Relaxed structures: F-43m LiZnP(110) on C2/m AlWO4(20-1)

3 cells of LiZnP(110) on 2 of AlWO4(20-1), with [001] along [010]; the film is strained by +4.4% and +0.4% in the plane and −0.6% along its normal. The learned potential PET-MAD placed the film on the substrate, for up to three pairs of terminations. DFT then relaxed up to 6 Å on each side of the interface, with the rest of the substrate held and the rest of the film rigid, and the same atoms of each slab alone.

The interface (28 Al, 33 Li, 112 O, 33 P, 28 W and 33 Zn atoms), relaxed in r2SCAN+rVV10:
267
Lattice="5.7096 0 0 0 12.6005 0 0 0 57.6" pbc="T T F"
O 0.003 0.028 6.609
O 2.857 6.328 6.609
O -0.001 6.24 6.859
O 2.854 12.54 6.859
O 1.408 1.936 7.984
O 4.301 1.933 7.983
O 1.464 4.305 7.978
O 4.245 4.303 7.978
W 1.528 6.264 8.001
W 4.185 6.264 7.998
O 1.446 8.233 7.983
O 4.263 8.236 7.984
O 1.391 10.604 7.978
O 4.318 10.605 7.978
W 1.33 12.564 7.998
W 4.383 12.565 8.001
Al 0 3.148 8.184
Al 2.855 9.448 8.184
Al 2.855 3.077 8.345
Al 0 9.378 8.345
O 0 6.297 9.355
O 2.855 12.597 9.355
O 2.853 6.253 9.479
O 5.708 12.553 9.479
O 5.707 3.159 9.956
O 2.853 9.459 9.956
O 2.856 3.108 10.129
O 0.001 9.408 10.129
Al 2.854 0.025 11.28
Al 5.709 6.325 11.28
O 1.387 1.226 11.372
O 4.321 1.225 11.373
W 1.299 3.134 11.443
W 4.411 3.133 11.443
O 1.399 5.04 11.376
O 4.31 5.04 11.377
O 1.466 7.525 11.373
O 4.242 7.527 11.372
W 1.556 9.433 11.443
W 4.154 9.434 11.443
O 1.456 11.34 11.377
O 4.254 11.34 11.376
Al 2.854 6.242 11.486
Al 5.709 12.543 11.486
O 2.855 3.146 12.722
O 0 9.446 12.722
O 0 3.112 12.911
O 2.855 9.412 12.911
O 2.855 0.006 13.212
O 0 6.307 13.212
O 2.855 6.273 13.4
O 0 12.573 13.4
Al 2.855 3.166 14.595
Al 0 9.466 14.595
O 1.448 1.886 14.704
O 4.261 1.886 14.704
O 1.407 4.386 14.694
O 4.303 4.386 14.694
W 1.302 6.286 14.699
W 4.407 6.286 14.699
O 1.407 8.186 14.704
O 4.303 8.186 14.704
O 1.448 10.686 14.694
O 4.261 10.686 14.694
W 1.552 12.586 14.699
W 4.157 12.586 14.699
Al 0 3.106 14.803
Al 2.855 9.406 14.803
O 0 -0.001 15.997
O 2.855 6.3 15.997
O 0 6.266 16.186
O 2.855 12.566 16.186
O 2.855 3.16 16.487
O 0 9.46 16.487
O 0 3.126 16.676
O 2.855 9.426 16.676
Al 0 0.02 17.87
Al 2.855 6.32 17.87
O 1.448 1.239 17.969
O 4.261 1.239 17.969
W 1.552 3.14 17.974
W 4.157 3.14 17.974
O 1.448 5.04 17.979
O 4.261 5.04 17.979
O 1.407 7.54 17.969
O 4.303 7.54 17.969
W 1.302 9.44 17.974
W 4.407 9.44 17.974
O 1.407 11.34 17.979
O 4.303 11.34 17.979
Al 0 6.26 18.078
Al 2.855 12.56 18.078
O 0 3.153 19.272
O 2.855 9.453 19.272
O 2.855 3.119 19.461
O 0 9.419 19.461
O 0 0.014 19.762
O 2.855 6.314 19.762
O 0 6.28 19.951
O 2.855 12.58 19.951
Al 0 3.173 21.145
Al 2.855 9.473 21.145
O 1.448 4.393 21.244
O 4.261 4.393 21.244
W 1.552 6.293 21.249
W 4.157 6.293 21.249
O 1.407 10.693 21.244
O 4.303 10.693 21.244
W 1.302 12.593 21.249
W 4.407 12.593 21.249
O 1.407 1.893 21.254
O 4.303 1.893 21.254
O 1.448 8.194 21.254
O 4.261 8.194 21.254
Al 2.855 3.113 21.353
Al 0 9.413 21.353
O 2.855 0.006 22.547
O 0 6.307 22.547
O 2.855 6.273 22.736
O 0 12.573 22.736
O 0 3.167 23.037
O 2.855 9.467 23.037
O 2.855 3.133 23.226
O 0 9.433 23.226
Al 2.849 0.033 24.423
Al 0.001 6.331 24.448
O 1.4 1.255 24.534
O 4.297 1.253 24.532
W 1.291 3.155 24.523
W 4.417 3.154 24.519
O 1.45 7.543 24.537
O 4.262 7.543 24.527
W 1.554 9.442 24.514
W 4.156 9.443 24.51
O 1.443 11.339 24.547
O 4.254 11.341 24.544
O 1.406 5.055 24.56
O 4.307 5.054 24.55
Al 5.702 12.569 24.628
Al 2.858 6.267 24.657
O 2.859 3.205 25.815
O 5.701 9.437 25.849
O 5.699 3.15 26.043
O 2.864 9.355 26.001
O 2.833 0.022 26.308
O 5.702 6.343 26.37
O 5.689 12.588 26.5
O 2.88 6.307 26.568
Al 2.848 3.203 27.6
Al 0.004 9.517 27.684
W 1.539 0.012 27.808
W 4.13 0.011 27.795
Al 2.84 9.417 27.769
O 1.49 1.932 27.855
O 4.202 1.943 27.872
Al 0.002 3.083 27.928
W 1.287 6.301 27.905
W 4.439 6.317 27.887
O 1.463 10.673 27.858
O 4.225 10.668 27.866
O 1.416 4.333 28.014
O 1.394 8.278 28.045
O 4.289 4.324 28.149
O 4.321 8.315 28.21
O 5.67 0.032 29.002
O 2.881 6.282 29.17
O 2.834 12.589 29.349
O 0.011 6.27 29.531
Li 3.807 4.905 30.217
Li 4.448 8.47 30.369
Li 4.5 0.035 30.558
P 0.333 2.285 30.799
P 0.348 10.454 30.892
Zn 1.573 0.078 31.052
P 0.394 6.374 31.174
Zn 1.292 4.225 31.527
Zn 1.393 8.498 31.466
Zn 4.66 2.188 32.749
P 3.249 0.069 32.847
Zn 4.68 10.563 32.824
Li 1.83 2.081 32.852
P 3.228 4.253 32.862
Zn 4.518 6.372 32.909
P 3.241 8.486 32.885
Li 1.834 10.644 32.891
Li 2.005 6.367 33.102
Li 4.668 0.082 34.847
P 0.345 2.166 34.849
P 0.33 6.373 34.833
Zn 1.802 0.081 34.853
Zn 1.766 4.217 34.864
Li 4.661 4.242 34.864
Zn 1.765 8.528 34.875
Li 4.674 8.501 34.879
P 0.348 10.586 34.88
P 3.202 0.073 36.854
Li 1.802 2.176 36.854
Zn 4.63 2.175 36.853
P 3.202 4.273 36.854
Li 1.802 6.376 36.854
Zn 4.63 6.375 36.853
P 3.202 8.473 36.854
Li 1.802 10.576 36.854
Zn 4.63 10.575 36.853
Zn 1.775 0.075 38.852
Li 4.657 0.076 38.853
P 0.347 2.173 38.853
Zn 1.775 4.275 38.852
Li 4.657 4.276 38.853
P 0.347 6.373 38.853
Zn 1.775 8.475 38.852
Li 4.657 8.476 38.853
P 0.347 10.573 38.853
P 3.202 0.073 40.852
Li 1.802 2.176 40.852
Zn 4.63 2.175 40.851
P 3.202 4.273 40.852
Li 1.802 6.376 40.852
Zn 4.63 6.375 40.851
P 3.202 8.473 40.852
Li 1.802 10.576 40.852
Zn 4.63 10.575 40.851
Zn 1.775 0.075 42.849
Zn 1.775 4.275 42.849
Zn 1.775 8.475 42.849
Li 4.657 0.076 42.85
P 0.347 2.173 42.85
Li 4.657 4.276 42.85
P 0.347 6.373 42.85
Li 4.657 8.476 42.85
P 0.347 10.573 42.85
P 3.202 0.073 44.849
Li 1.802 2.176 44.849
Zn 4.63 2.175 44.848
P 3.202 4.273 44.849
Li 1.802 6.376 44.849
Zn 4.63 6.375 44.848
P 3.202 8.473 44.849
Li 1.802 10.576 44.849
Zn 4.63 10.575 44.848
Zn 1.76 0.075 46.833
Li 4.656 0.078 46.836
P 0.34 2.176 46.823
Zn 1.76 4.276 46.833
Li 4.656 4.278 46.836
P 0.34 6.376 46.823
Zn 1.76 8.476 46.833
Li 4.656 8.478 46.836
P 0.34 10.576 46.823
Li 1.847 2.179 48.778
Li 1.847 6.379 48.778
Li 1.847 10.58 48.778
P 3.239 0.078 48.87
Zn 4.673 2.176 48.858
P 3.239 4.279 48.87
Zn 4.673 6.377 48.858
P 3.239 8.479 48.87
Zn 4.673 10.577 48.858
Zn 1.415 0.08 50.402
Zn 1.415 4.281 50.402
Zn 1.415 8.481 50.402
P 0.34 2.177 50.833
P 0.34 6.377 50.833
P 0.34 10.577 50.833
Li 4.576 0.079 51.024
Li 4.576 4.279 51.024
Li 4.576 8.479 51.024

The strained slab of F-43m LiZnP(110) alone (33 Li, 33 P and 33 Zn atoms), relaxed in r2SCAN+rVV10:
99
Lattice="5.7096 0 0 0 12.6005 0 0 0 33.6" pbc="T T F"
Li 4.543 0.081 6.588
Li 4.543 4.281 6.588
Li 4.542 8.481 6.588
P 0.32 2.18 6.801
P 0.32 6.38 6.801
P 0.32 10.581 6.801
Zn 1.385 0.08 7.269
Zn 1.385 4.28 7.269
Zn 1.385 8.48 7.269
P 3.215 0.08 8.786
Zn 4.656 2.18 8.775
P 3.215 4.28 8.786
Zn 4.657 6.38 8.776
P 3.215 8.48 8.786
Zn 4.656 10.58 8.776
Li 1.831 2.18 8.859
Li 1.831 6.38 8.86
Li 1.83 10.58 8.859
Zn 1.75 0.079 10.82
Li 4.641 0.079 10.809
P 0.325 2.179 10.825
Zn 1.75 4.279 10.82
Li 4.641 4.279 10.809
P 0.325 6.379 10.825
Zn 1.75 8.479 10.82
Li 4.641 8.479 10.809
P 0.325 10.579 10.825
P 3.186 0.076 12.806
Li 1.786 2.179 12.806
Zn 4.614 2.178 12.805
P 3.186 4.277 12.806
Li 1.786 6.379 12.806
Zn 4.614 6.378 12.805
P 3.186 8.477 12.806
Li 1.786 10.58 12.806
Zn 4.614 10.579 12.805
Zn 1.759 0.078 14.803
Li 4.641 0.079 14.804
P 0.331 2.177 14.804
Zn 1.759 4.278 14.803
Li 4.641 4.279 14.804
P 0.331 6.377 14.804
Zn 1.759 8.478 14.803
Li 4.641 8.48 14.804
P 0.331 10.577 14.804
P 3.186 0.076 16.803
Li 1.786 2.179 16.803
Zn 4.614 2.178 16.802
P 3.186 4.277 16.803
Li 1.786 6.379 16.803
Zn 4.614 6.378 16.802
P 3.186 8.477 16.803
Li 1.786 10.58 16.803
Zn 4.614 10.579 16.802
Zn 1.759 0.078 18.801
Li 4.641 0.079 18.802
P 0.331 2.177 18.802
Zn 1.759 4.278 18.801
Li 4.641 4.279 18.802
P 0.331 6.377 18.802
Zn 1.759 8.478 18.801
Li 4.641 8.48 18.802
P 0.331 10.577 18.802
P 3.186 0.076 20.801
Li 1.786 2.179 20.8
Zn 4.614 2.178 20.8
P 3.186 4.277 20.801
Li 1.786 6.379 20.8
Zn 4.614 6.378 20.8
P 3.186 8.477 20.801
Li 1.786 10.58 20.8
Zn 4.614 10.579 20.8
Zn 1.745 0.079 22.785
Li 4.64 0.081 22.787
P 0.324 2.179 22.774
Zn 1.745 4.279 22.785
Li 4.64 4.281 22.787
P 0.324 6.379 22.774
Zn 1.745 8.479 22.785
Li 4.64 8.481 22.787
P 0.324 10.58 22.774
Li 1.831 2.183 24.729
Li 1.831 6.383 24.729
Li 1.831 10.583 24.729
P 3.223 0.082 24.822
Zn 4.657 2.18 24.81
P 3.223 4.282 24.822
Zn 4.657 6.38 24.81
P 3.223 8.482 24.822
Zn 4.657 10.58 24.81
Zn 1.399 0.084 26.353
Zn 1.399 4.284 26.353
Zn 1.399 8.484 26.353
P 0.324 2.18 26.784
P 0.324 6.381 26.784
P 0.324 10.581 26.784
Li 4.56 0.082 26.975
Li 4.56 4.282 26.975
Li 4.56 8.482 26.975
